Relaxed crystal structures

Fe3O4 (Imma), relaxed in r2SCAN+U:
{"group": "Imma", "cell": {"a": 5.894, "b": 12.108, "c": 8.533}, "sites": [["Fe", "4a", 0, 0, 0], ["Fe", "4e", 0, 0.25, 0.9765], ["Fe", "8g", 0.25, 0.1264, 0.25], ["Fe", "8h", 0, 0.1182, 0.6283], ["O", "4e", 0, 0.25, 0.2161], ["O", "4e", 0, 0.25, 0.7493], ["O", "8h", 0, 0.0046, 0.2376], ["O", "16j", 0.2342, 0.1235, 0.9952]]}

Fe3O4 (Pmma), relaxed in r2SCANh:
{"group": "Pmma", "cell": {"a": 5.879, "b": 3.03, "c": 8.389}, "sites": [["Fe", "2a", 0, 0, 0], ["Fe", "2e", 0.25, 0, 0.3679], ["Fe", "2f", 0.25, 0.5, 0.7299], ["O", "2f", 0.25, 0.5, 0.5006], ["O", "2f", 0.25, 0.5, 0.9762], ["O", "4i", 0.0092, 0, 0.7576]]}

Fe3O4 (C2/m), relaxed in r2SCAN+U:
{"group": "C2/m", "cell": {"a": 11.89, "b": 6.142, "c": 8.399, "beta": 89.21}, "sites": [["Fe", "4g", 0, 0.2513, 0], ["Fe", "4e", 0.25, 0.25, 0], ["Fe", "8j", 0.1263, 0.2491, 0.3659], ["Fe", "4i", 0.1245, 0, 0.7308], ["Fe", "4i", 0.6227, 0, 0.7254], ["O", "8j", 0.0028, 0.2363, 0.759], ["O", "8j", 0.242, 0.2385, 0.7576], ["O", "4i", 0.1263, 0, 0.5003], ["O", "4i", 0.6228, 0, 0.4936], ["O", "4i", 0.1171, 0, 0.9787], ["O", "4i", 0.6151, 0, 0.978]]}
